Relaxed structures from a DFT study of an O vacancy near the interface of amorphous SiO2 on amorphous InGaZnO4

They can include metastable forms and reference structures, such as a clean host or a free molecule. Learned potentials proposed many of the starting structures, and made any amorphous part.

A periodic cell (Ga40In40O299Si70Zn40), relaxed in HSE06:
489
Lattice="11 11 0 -11 11 0 0 0 26.3236" pbc="T T T"
O -6.133 10.257 0.049
O 7.553 9.89 0.125
Si -1.565 10.017 0.084
O -4.374 15.41 0.12
O -4.211 4.544 0.212
Si 9.224 10.069 0.213
O -3.242 9.875 0.254
O -1.031 11.473 0.327
O -3.954 12.716 0.302
O -6.315 13.666 0.269
Zn -1.259 2.165 0.366
O 1.586 7.522 0.514
O 6.597 12.914 0.546
Zn -1.922 13.061 0.523
O 1.508 18.529 0.519
Zn 0.389 5.857 0.571
O 4.523 14.781 0.566
Zn 0.385 16.811 0.581
Ga 6.29 11.155 0.704
O 2.073 13.532 0.726
O 2.239 2.651 0.819
O 2.23 10.499 0.837
O -8.741 10.551 0.841
Ga -4.594 11.058 0.752
O -1.514 6.126 0.925
O 9.387 11.454 0.942
In -5.688 5.84 0.958
In 5.425 5.904 0.977
O -4.441 7.513 1.126
O 6.688 7.469 1.111
O -1.541 16.951 1.052
O -1.041 19.933 1.132
O -0.912 9.009 1.19
In -2.447 7.646 1.81
O -1.817 3.257 1.857
Ga 0.932 8.691 1.947
In -2.376 18.538 1.944
Zn 2.979 14.878 1.974
Ga 0.897 19.675 1.962
O -1.887 14.164 2.103
In -9.035 12.047 2.228
In 1.923 12.017 2.206
O 1.037 15.76 2.192
Zn 2.703 3.999 2.303
O 0.949 4.827 2.287
O 6.034 10.748 2.464
O -4.935 10.775 2.507
O 4.3 5.257 2.559
Zn -6.391 9.381 2.734
O 4.305 16.406 2.73
Zn 4.598 9.398 2.752
Zn 7.84 13.3 2.789
Ga -0.368 3.638 2.873
O -8.305 8.455 2.862
O 2.732 8.467 2.853
Ga -0.294 14.603 2.861
O 0.005 7.497 3.144
O 0.763 10.267 3.12
O -5 13.784 3.142
O -0.084 18.458 3.106
O 0.742 21.249 3.084
O 0.406 2.013 3.231
O 6.044 13.826 3.21
Zn -3.128 13.435 3.344
O -7.48 10.933 3.397
O 3.522 10.938 3.413
O 0.471 13.019 3.35
O 3.141 13.527 3.43
O -7.908 13.542 3.532
O -2.856 8.536 3.638
O 8.131 8.548 3.665
Zn 3.62 7.008 3.807
Zn 7.437 10.327 3.807
Ga -5.453 15.438 3.784
Ga 5.555 15.48 3.828
Zn 3.656 17.993 3.795
O -4.01 5.611 3.937
Zn -3.578 10.285 3.876
O -4.024 16.586 3.866
Zn 0.782 16.893 3.919
Zn 0.711 5.92 4.034
In 5.06 12.211 4.035
O 8.499 11.945 4.087
In -5.948 12.183 4.052
Ga -8.791 9.857 4.165
Ga 2.227 9.86 4.184
O -2.439 11.841 4.21
O -5.874 8.23 4.297
O 5.12 8.181 4.275
O -0.718 4.47 4.521
O -0.677 15.512 4.484
In -0.433 0.643 4.571
In -0.365 11.612 4.654
In -1.083 8.164 4.767
In -1.095 19.152 4.801
O 2.44 6.009 4.882
Zn -4.17 7.383 4.864
Zn 6.814 7.378 4.855
O 2.381 17.15 4.963
Ga 2.541 13.187 5.157
O -4.798 10.895 5.299
O 6.198 10.884 5.261
Ga -8.462 13.159 5.253
In -2.645 4.887 5.373
O -9.332 11.543 5.387
O 1.717 11.542 5.414
O -6.251 15.533 5.438
In -2.619 15.915 5.36
O 4.724 15.567 5.475
O -3.744 14.162 5.585
O -8.433 9.015 5.722
O 2.602 8.98 5.717
O -0.484 9.831 5.717
O 7.189 14.212 5.734
O -0.562 20.88 5.654
O -2.402 6.916 5.819
O -2.462 17.918 5.798
O -6.761 12.827 5.924
O 4.222 12.845 5.906
Zn -5.924 9.319 6.003
Zn 5.068 9.323 5.986
O 0.195 6.971 6.071
O 0.148 18.03 6.121
O 1.835 14.55 6.22
O -0.963 1.838 6.268
O 1.836 3.532 6.306
Ga 3.14 4.952 6.295
In -3.087 12.255 6.347
In 7.859 12.283 6.276
O -0.919 12.854 6.304
Zn -0.149 14.646 6.328
Ga 3.112 15.962 6.297
Zn -0.176 3.619 6.369
Ga 1.861 18.518 6.533
Ga 1.849 7.545 6.583
Ga -5.358 14.527 6.759
Ga 5.613 14.55 6.8
O -4.753 7.961 6.972
O 6.22 7.965 6.974
O -1.589 4.772 7.292
In -9.019 10.478 7.258
In 1.989 10.484 7.268
O -1.569 15.788 7.278
O 2.965 6.368 7.439
O 8.131 10.563 7.44
Ga -1.022 6.604 7.473
O -2.828 10.535 7.478
O 2.951 17.363 7.463
Ga -1.007 17.621 7.531
Zn -1.005 20.874 7.545
Zn -0.967 9.828 7.6
O -6.764 10.14 7.573
O 4.226 10.146 7.566
O -4.884 12.841 7.611
O 6.08 12.828 7.642
Ga -6.505 11.96 7.679
Ga 4.471 11.968 7.657
O -4.423 15.92 7.683
O -4.475 4.94 7.77
Ga -3.469 8.866 7.909
Ga 7.506 8.893 7.889
O -7.025 14.882 7.888
O 3.945 14.884 7.911
O -1.782 8.12 8.234
O 1.567 8.618 8.198
O -8.279 12.253 8.164
O 2.719 12.252 8.2
O -1.802 19.152 8.21
O 1.575 19.62 8.201
Zn -0.703 1.64 8.328
Zn -0.659 12.65 8.34
Ga 2.354 3.011 8.442
Zn -5.293 6.649 8.428
Zn 5.716 6.645 8.416
O -10.717 10.983 8.422
O -2.528 13.24 8.447
O 0.301 10.978 8.457
O 8.452 13.239 8.454
Ga 2.374 14.006 8.498
Ga -3.064 4.033 8.617
Ga -3.045 15.038 8.603
O 0.518 3.24 8.731
O 0.543 14.254 8.739
O 0.349 6.151 8.756
O 0.339 17.169 8.803
In 2.276 6.947 9.416
Ga -4.201 12.499 9.398
Ga 6.791 12.478 9.398
In 2.292 17.964 9.413
O -6.649 7.64 9.508
O 4.332 7.636 9.506
Ga -0.238 4.678 9.649
O -4.151 9.13 9.614
O 6.839 9.127 9.602
In -6.255 9.617 9.734
In 4.736 9.613 9.736
O -5.985 11.716 9.675
O 5.001 11.695 9.716
Ga -0.224 15.675 9.669
Zn -6.198 15.073 9.821
Zn 4.819 15.089 9.835
O -2.065 4.89 9.935
O -4.396 14.316 9.928
O -2.057 15.89 9.928
Zn 0.91 9.646 10.015
O 6.602 14.296 9.952
Zn 0.899 20.626 9.974
O -7.911 14.009 10.234
O 3.111 14.01 10.275
O -4.697 17.159 10.431
O -4.687 6.162 10.472
O 3.497 5.543 10.571
O 3.502 16.557 10.58
O -8.151 10.122 10.746
O 2.835 10.116 10.769
O 10.3 10.347 10.845
O -3.35 11.738 10.832
O 7.654 11.718 10.83
In -2.664 9.723 10.917
In 8.338 9.697 10.905
O -0.701 10.358 10.873
In -7.862 12.119 11.011
In 3.167 12.112 11.033
O 1.38 7.981 11.094
O 1.393 18.989 11.097
Ga -3.056 5.832 11.242
Ga -3.065 16.84 11.22
O 0.529 4.964 11.311
Ga -6.21 6.73 11.339
Ga 4.78 6.727 11.321
O 0.543 15.96 11.326
O -1.231 2.495 11.444
Zn 2.357 4.269 11.524
O -1.226 13.498 11.453
Zn 2.379 15.282 11.545
O -1.998 7.255 11.699
O -2.011 18.268 11.668
In 7.741 13.643 11.81
In -3.254 13.655 11.819
Ga -0.41 0.889 11.852
Ga -0.4 11.895 11.883
O 1.286 1.583 12.003
O 1.296 12.586 12.017
O -6.242 8.494 12.06
O 4.75 8.482 12.065
In 0.139 17.897 12.344
In 0.133 6.896 12.359
O -5.269 13.5 12.355
O 5.731 13.496 12.373
Zn -0.433 3.828 12.617
O -3.373 4.614 12.589
Zn -0.419 14.828 12.624
O -3.398 15.631 12.57
In -8.294 8.91 12.732
In 2.7 8.906 12.74
O -3.413 9.494 12.829
O 7.577 9.479 12.816
O 4.581 5.705 13.069
O -7.381 12.136 13.073
O 3.624 12.134 13.099
O 4.594 16.706 13.077
O 2.206 6.851 13.382
O -1.059 11.038 13.444
O 9.941 11.028 13.412
O 2.217 17.855 13.385
O 2.473 4.162 13.456
Zn -2.472 7.904 13.541
Ga -5.228 9.195 13.529
Ga 5.761 9.19 13.534
Si -5.869 12.54 13.543
O 2.482 15.172 13.475
Zn -2.48 18.895 13.527
Si 5.138 12.536 13.564
O -0.757 16.491 13.64
O -0.717 5.479 13.672
O -0.58 8.379 13.716
O -5.057 11.136 13.671
O 5.942 11.125 13.67
O -0.584 19.371 13.688
O -9.619 10.118 13.758
O 1.383 10.122 13.768
Zn -3.079 11.204 13.806
Zn 7.921 11.189 13.774
Si 3.134 5.615 13.892
In -5.026 15.226 13.895
In 5.991 15.217 13.905
Si 3.149 16.624 13.902
In 1.921 2.054 14.015
O -2.749 13.106 14.024
In 1.932 13.066 14.025
O 8.247 13.083 14.014
O -0.123 2.677 14.149
Si -0.153 20.86 14.141
Si -0.147 9.867 14.167
O -0.116 13.686 14.159
O -4.313 7.771 14.415
O 6.677 7.766 14.411
O -6.888 9.211 14.515
O 4.095 9.217 14.526
O -5.867 13.544 14.779
O 5.15 13.539 14.799
Si -1.512 2.533 14.979
Si -1.505 13.552 14.99
Si -1.214 5.434 15.208
Si -1.211 16.459 15.189
O -2.314 6.629 15.412
O -2.317 17.645 15.415
O -1.89 4.008 15.543
O -4.622 5.314 15.526
O 3.442 5.638 15.477
O -4.613 16.308 15.519
O 3.468 16.651 15.483
Si -3.958 6.732 15.626
O -1.867 15.032 15.554
Si -3.964 17.733 15.625
O -0.61 10.018 15.729
O -0.639 20.998 15.695
O -8.906 12.97 15.991
O 2.123 13.004 15.998
Si -6.901 9.676 16.081
Si 4.077 9.699 16.089
O 0.087 16.718 16.097
O -1.248 1.526 16.21
O 0.048 5.665 16.168
O -1.249 12.546 16.223
O -5.583 10.584 16.291
O 5.388 10.621 16.277
O -8.211 10.493 16.505
O 2.769 10.518 16.533
O -3.079 10.782 16.468
O 7.9 10.785 16.452
Si 9.511 10.989 16.641
Si -1.472 11.01 16.664
Si 3.621 5.118 17.005
O 6.688 7.399 17.05
Si 3.64 16.131 17.011
O -4.291 7.399 17.054
O -6.726 8.437 17.084
O 4.263 8.468 17.102
O -6.584 14.738 17.051
O 4.414 14.741 17.078
Si 6.521 11.203 17.242
Si -8.507 11.964 17.151
Si 2.493 12 17.169
Si -4.462 11.184 17.259
O -4.673 12.779 17.411
O 6.326 12.797 17.422
O 2.129 4.947 17.624
O 2.14 16.001 17.617
Si 0.62 16.538 17.597
Si 0.606 5.477 17.658
O 4.487 6.115 17.947
Si -5.685 7.494 17.873
Si 5.297 7.501 17.874
Si -6.025 13.529 17.934
O -7.196 12.418 18.006
O 3.804 12.432 18.037
Si 4.98 13.54 17.968
O 4.511 17.108 17.968
O 9.933 10.715 18.161
O -1.064 10.769 18.195
O -9.684 11.818 18.247
O 1.292 11.913 18.248
O 0.573 6.946 18.334
O 0.549 18.01 18.274
O -0.346 15.521 18.402
O -0.349 4.491 18.515
O -4.492 10.526 18.736
O 6.481 10.534 18.71
Si -0.059 0.637 19.037
Si -0.065 11.707 19.064
O -0.851 2.02 19.245
O -5.231 8.072 19.321
O 5.766 8.084 19.32
O -0.893 13.079 19.29
O -5.637 14.118 19.399
O 5.378 14.12 19.434
O 2.565 19.214 19.531
O 2.605 8.052 19.628
Si -0.588 14.599 19.698
Si 1.179 18.391 19.696
Si -0.613 3.51 19.77
Si 1.16 7.335 19.77
Si -5.088 9.589 19.904
Si 5.864 9.618 19.878
O -6.609 9.966 20.334
O 4.326 9.962 20.269
O 3.129 4.012 20.423
O 0.174 8.38 20.505
O -10.791 10.964 20.466
O 0.257 11.021 20.48
O 1.487 17.023 20.479
O 0.723 14.531 20.624
Si -6.287 14.888 20.642
O 3.198 14.956 20.598
O -1.778 15.231 20.609
O 0.182 19.327 20.559
O 0.674 3.478 20.739
O -1.891 3.963 20.658
O 1.337 6.003 20.659
Si 4.795 14.868 20.723
O 5.26 5.403 20.831
Si 3.338 8.828 20.849
Si -7.687 8.872 20.815
O 5.302 16.402 20.887
Si 1.796 4.54 21.144
Si 1.819 15.584 21.098
O -4.212 9.72 21.244
O 6.698 9.837 21.232
Si 0.613 9.707 21.33
Si 0.601 20.688 21.351
O -7.071 7.645 21.677
O 4.096 7.706 21.748
O -8.815 9.639 21.677
O 2.19 9.593 21.688
Si 5.057 6.445 22.049
O -5.986 14.059 21.998
Si -6.063 6.45 22.063
O 5.174 14.055 22.058
Si -2.177 4.038 22.247
Si -2.124 15.031 22.17
O -3.371 14.03 22.275
O 6.534 6.998 22.366
O -4.702 7.153 22.509
O -2.743 5.498 22.611
O 2.041 4.634 22.73
O -0.16 9.755 22.723
Si -4.188 10.371 22.743
O -4.849 11.842 22.666
O 7.726 13.945 22.718
O 1.814 15.785 22.697
Si 6.774 10.377 22.769
Si -4.76 13.425 22.816
O -0.141 20.765 22.758
O -2.18 8.037 22.858
O -2.462 16.429 22.944
O -0.785 3.866 23.046
O 8.36 10.608 23.033
O 6.111 11.839 22.981
O -0.834 14.475 22.965
O -2.617 10.606 23.107
Si 6.232 13.439 23.095
O -2.078 19.048 23.106
Si -3.269 6.895 23.176
O 4.446 5.608 23.315
O 4.275 16.587 23.294
Si -3.151 17.866 23.253
Si -1.559 9.43 23.409
Si 9.464 9.541 23.487
O 6.142 9.324 23.791
Si 2.99 5.132 23.916
O -4.892 9.509 23.888
Si 2.833 16.123 23.889
O -4.889 13.84 24.379
Si -0.475 14.525 24.539
Si -0.483 3.84 24.645
O 2.466 6.504 24.604
O 5.847 13.933 24.599
O 2.292 17.429 24.703
O -3.525 6.84 24.79
O 0.672 13.428 24.828
O 2.884 14.766 24.79
O -3.552 17.767 24.842
O 3.201 3.842 24.902
O -1.265 9.323 24.983
O -0.331 2.331 25.126
O -8.153 9.159 25.11
O 2.844 9.155 25.07
O 2.951 11.996 25.104
O -1.24 20.743 25.054
O -7.805 12.022 25.207
O -0.197 15.999 25.176
O 0.56 4.865 25.267
O -1.921 14.213 25.288
Si 2.185 13.424 25.433
In -4.826 8.411 25.575
In 6.137 8.466 25.599
In -2.428 5.126 25.678
Si 2.757 7.649 25.692
In -2.44 16.206 25.735
Si 2.711 18.634 25.706
Si -7.726 10.529 25.921
Si 3.185 10.552 25.867
Si -7.779 13.532 25.862
Si -4.853 13.911 25.97
O -6.751 7.286 26.173
O 4.31 7.323 26.218
Si 5.878 14.215 26.199
O 4.794 10.352 26.256
